Relaxed structures: C2/m TaTe2(20-1) on Pm-3m ScF3(110)

4 cells of TaTe2(20-1) on 6 of ScF3(110), with [010] along [1-11]; the film is strained by +2.1% and −4.9% in the plane and +1.9% along its normal. The learned potential PET-MAD placed the film on the substrate, for up to three pairs of terminations. DFT then relaxed up to 6 Å on each side of the interface, with the rest of the substrate held and the rest of the film rigid, and the same atoms of each slab alone.

The interface (126 F, 42 Sc, 24 Ta and 48 Te atoms), relaxed in r2SCAN+rVV10:
240
Lattice="4.0316 5.7015 0 -16.1263 11.403 0 0 0 48" pbc="T T F"
F 0 0.717 7.126
F -8.063 6.419 7.126
F -4.032 6.419 7.126
F 0 6.419 7.126
F -12.095 12.12 7.126
F -8.063 12.12 7.126
Sc 0.005 0.013 8.814
F -6.043 5.467 8.843
F -2.011 5.467 8.843
F 2.02 5.467 8.843
Sc -8.058 5.714 8.814
Sc -4.026 5.714 8.814
Sc 0.005 5.714 8.814
F -14.106 11.169 8.843
F -10.074 11.169 8.843
F -6.043 11.169 8.843
Sc -12.089 11.416 8.814
Sc -8.058 11.416 8.814
F -4.032 4.084 10.045
F -0.001 4.084 10.045
F -12.095 9.786 10.045
F -8.064 9.786 10.045
F -4.032 9.786 10.045
F -12.095 15.487 10.045
F 0.001 1.382 10.218
F -8.062 7.084 10.218
F -4.03 7.084 10.218
F 0.001 7.084 10.218
F -12.093 12.785 10.218
F -8.062 12.785 10.218
Sc -4.029 2.854 11.605
F -2.013 2.851 11.63
Sc 0.003 2.854 11.605
Sc -12.092 8.555 11.605
F -10.076 8.552 11.63
Sc -8.06 8.555 11.605
F -6.045 8.552 11.63
Sc -4.029 8.555 11.605
F -2.013 8.552 11.63
F -14.108 14.254 11.63
Sc -12.092 14.257 11.605
F -10.076 14.254 11.63
F 0 1.425 13.021
F -4.032 4.276 13.021
F 0 4.276 13.021
F -8.063 7.127 13.021
F -4.032 7.127 13.021
F 0 7.127 13.021
F -12.095 9.978 13.021
F -8.063 9.978 13.021
F -4.032 9.978 13.021
F -12.095 12.828 13.021
F -8.063 12.828 13.021
F -12.095 15.679 13.021
Sc 0 0 14.447
Sc -8.063 5.702 14.447
F -6.047 5.702 14.447
Sc -4.032 5.702 14.447
F -2.016 5.702 14.447
Sc 0 5.702 14.447
F 2.016 5.702 14.447
F -14.11 11.403 14.447
Sc -12.095 11.403 14.447
F -10.079 11.403 14.447
Sc -8.063 11.403 14.447
F -6.047 11.403 14.447
F 0 1.425 15.872
F -4.032 4.276 15.872
F 0 4.276 15.872
F -8.063 7.127 15.872
F -4.032 7.127 15.872
F 0 7.127 15.872
F -12.095 9.978 15.872
F -8.063 9.978 15.872
F -4.032 9.978 15.872
F -12.095 12.828 15.872
F -8.063 12.828 15.872
F -12.095 15.679 15.872
Sc -4.032 2.851 17.297
F -2.016 2.851 17.297
Sc 0 2.851 17.297
F 2.016 2.851 17.297
Sc -12.095 8.552 17.297
F -10.079 8.552 17.297
Sc -8.063 8.552 17.297
F -6.047 8.552 17.297
Sc -4.032 8.552 17.297
F -2.016 8.552 17.297
Sc -12.095 14.254 17.297
F -10.079 14.254 17.297
F 0 1.425 18.723
F -4.032 4.276 18.723
F 0 4.276 18.723
F -8.063 7.127 18.723
F -4.032 7.127 18.723
F 0 7.127 18.723
F -12.095 9.978 18.723
F -8.063 9.978 18.723
F -4.032 9.978 18.723
F -12.095 12.828 18.723
F -8.063 12.828 18.723
F -12.095 15.679 18.723
Sc 0 0 20.148
Sc -8.063 5.702 20.148
F -6.047 5.702 20.148
Sc -4.032 5.702 20.148
F -2.016 5.702 20.148
Sc 0 5.702 20.148
F 2.016 5.702 20.148
F -14.11 11.403 20.148
Sc -12.095 11.403 20.148
F -10.079 11.403 20.148
Sc -8.063 11.403 20.148
F -6.047 11.403 20.148
F 0 1.425 21.573
F -4.032 4.276 21.573
F 0 4.276 21.573
F -8.063 7.127 21.573
F -4.032 7.127 21.573
F 0 7.127 21.573
F -12.095 9.978 21.573
F -8.063 9.978 21.573
F -4.032 9.978 21.573
F -12.095 12.828 21.573
F -8.063 12.828 21.573
F -12.095 15.679 21.573
F -10.077 8.526 22.94
F -2.007 8.53 22.933
Sc -0.001 2.86 22.988
F -2.019 2.958 22.951
Sc -4.023 8.537 22.974
Sc 0.008 8.543 22.986
Sc -8.063 8.553 22.992
F -6.04 8.558 22.975
F -14.115 14.2 22.956
Sc -12.098 14.26 23.001
F -10.078 14.291 22.965
Sc -8.064 14.251 22.979
F -0.179 1.377 24.327
F 0.121 7.064 24.353
F -3.969 7.167 24.438
F -8.049 7.23 24.486
F -12.006 9.828 24.511
F -3.98 9.834 24.487
F -8.098 9.863 24.507
F -12.057 12.895 24.474
F -8.113 12.9 24.456
F -12.161 15.539 24.52
F -4.129 4.039 24.584
F 0.098 4.062 24.573
F -1.995 5.511 25.513
F -14.119 11.29 25.461
F -6.037 11.398 25.512
F -6.031 5.746 25.606
F -10.079 11.388 25.718
Sc -4.021 11.361 25.734
Sc 0.007 0.059 25.764
Sc -4.006 5.67 25.752
Sc 0.01 5.711 25.79
Sc -12.109 11.372 25.76
Sc -8.054 11.416 25.772
F 2.029 5.516 25.904
F 0.25 0.979 27.331
F -0.196 6.478 27.432
F -4.064 11.064 27.532
F -3.966 5.895 27.558
F -12.254 11.337 27.577
F -7.928 11.581 27.585
Te 1.328 5.054 30.139
Te -6.179 6.093 30.109
Te -4.163 8.921 30.097
Te -7.748 9.31 30.134
Te -13.261 13.227 30.082
Te -11.225 16.054 30.078
Te -0.706 2.225 30.162
Te -5.739 12.188 30.159
Te -2.395 5.553 30.588
Te -0.384 8.41 30.584
Te -11.477 9.817 30.575
Te -9.474 12.677 30.58
Ta -2.483 9.881 32.043
Ta -13.57 11.313 32.023
Ta -11.563 14.149 32.039
Ta 1.228 2.995 32.101
Ta 3.242 5.833 32.085
Ta -4.49 7.029 32.059
Ta -7.847 7.269 32.106
Ta -5.845 10.104 32.088
Ta -2.135 3.235 32.185
Ta -0.112 6.076 32.162
Ta -9.188 10.344 32.155
Ta -7.188 13.193 32.173
Te -4.233 4.705 33.593
Te -2.204 7.554 33.583
Te -11.287 11.823 33.566
Te -9.278 14.685 33.571
Te -5.974 8.073 34.029
Te -3.963 10.921 34.017
Te -15.039 12.347 34.01
Te -13.022 15.203 34.022
Te -0.434 4.171 34.103
Te 1.581 7.013 34.096
Te -9.521 8.44 34.093
Te -7.504 11.283 34.094
Te -2.432 5.566 36.88
Te -5.983 5.94 36.919
Te -0.416 8.417 36.88
Te -3.967 8.79 36.919
Te -11.503 9.842 36.88
Te -9.487 12.693 36.88
Te -13.038 13.066 36.919
Te -11.022 15.917 36.919
Te -0.704 2.212 37.42
Te 1.312 5.063 37.42
Te -7.759 9.339 37.42
Te -5.743 12.189 37.42
Ta -2.83 3.709 38.836
Ta -0.814 6.559 38.836
Ta -9.885 10.835 38.836
Ta -7.869 13.686 38.836
Ta 1.632 2.699 38.924
Ta 3.648 5.55 38.924
Ta -4.137 6.768 38.872
Ta -7.439 6.975 38.924
Ta -2.121 9.619 38.872
Ta -5.423 9.826 38.924
Ta -13.208 11.044 38.872
Ta -11.192 13.895 38.872
Te -0.5 4.199 40.373
Te 1.516 7.05 40.373
Te -9.571 8.475 40.373
Te -7.555 11.326 40.373
Te -4.285 4.74 40.83
Te -2.269 7.591 40.83
Te -11.34 11.867 40.83
Te -9.325 14.718 40.83
Te -5.826 7.975 40.881
Te -3.81 10.826 40.881
Te -14.897 12.251 40.881
Te -12.881 15.102 40.881

The strained slab of C2/m TaTe2(20-1) alone (24 Ta and 48 Te atoms), relaxed in r2SCAN+rVV10:
72
Lattice="4.0316 5.7015 0 -16.1263 11.403 0 0 0 24" pbc="T T F"
Te -5.683 12.139 6.55
Te 1.378 5.018 6.551
Te -6.097 6.005 6.627
Te -4.066 8.882 6.623
Te -13.134 13.156 6.627
Te -11.138 15.984 6.624
Te -0.537 2.094 6.787
Te -7.594 9.218 6.787
Te -2.294 5.481 7.123
Te -0.303 8.336 7.13
Te -11.373 9.746 7.121
Te -9.369 12.617 7.129
Ta 1.467 3.138 8.626
Ta 3.178 5.562 8.628
Ta -7.914 6.982 8.626
Ta -4.39 6.963 8.557
Ta -2.406 9.824 8.604
Ta -5.589 10.261 8.627
Ta -13.468 11.228 8.557
Ta -11.472 14.104 8.604
Ta -2.047 3.157 8.684
Ta 0.005 5.988 8.674
Ta -9.103 10.284 8.683
Ta -7.051 13.114 8.673
Te -4.138 4.639 10.105
Te -2.102 7.475 10.098
Te -11.194 11.763 10.107
Te -9.156 14.602 10.098
Te -5.917 8.032 10.427
Te -14.985 12.31 10.428
Te -0.343 4.101 10.616
Te 1.665 6.942 10.619
Te -9.422 8.366 10.618
Te -7.401 11.228 10.615
Te -3.811 10.819 10.675
Te -12.88 15.097 10.674
Te -2.292 5.472 13.452
Te -5.843 5.846 13.492
Te -0.276 8.323 13.452
Te -3.828 8.697 13.492
Te -11.363 9.748 13.452
Te -9.347 12.599 13.452
Te -12.899 12.973 13.492
Te -10.883 15.823 13.492
Te -0.564 2.118 13.993
Te 1.451 4.969 13.993
Te -7.62 9.245 13.993
Te -5.604 12.095 13.993
Ta -2.691 3.615 15.409
Ta -0.675 6.465 15.409
Ta -3.998 6.674 15.444
Ta -1.982 9.525 15.444
Ta -9.746 10.741 15.409
Ta -13.069 10.95 15.444
Ta -7.73 13.592 15.409
Ta -11.053 13.801 15.444
Ta 1.772 2.605 15.497
Ta 3.787 5.456 15.497
Ta -7.3 6.881 15.497
Ta -5.284 9.732 15.497
Te -0.361 4.105 16.946
Te 1.655 6.956 16.946
Te -9.432 8.381 16.946
Te -7.416 11.232 16.946
Te -4.146 4.646 17.403
Te -2.13 7.497 17.403
Te -11.201 11.773 17.403
Te -9.185 14.624 17.403
Te -5.686 7.881 17.454
Te -3.67 10.732 17.454
Te -14.757 12.157 17.454
Te -12.741 15.008 17.454
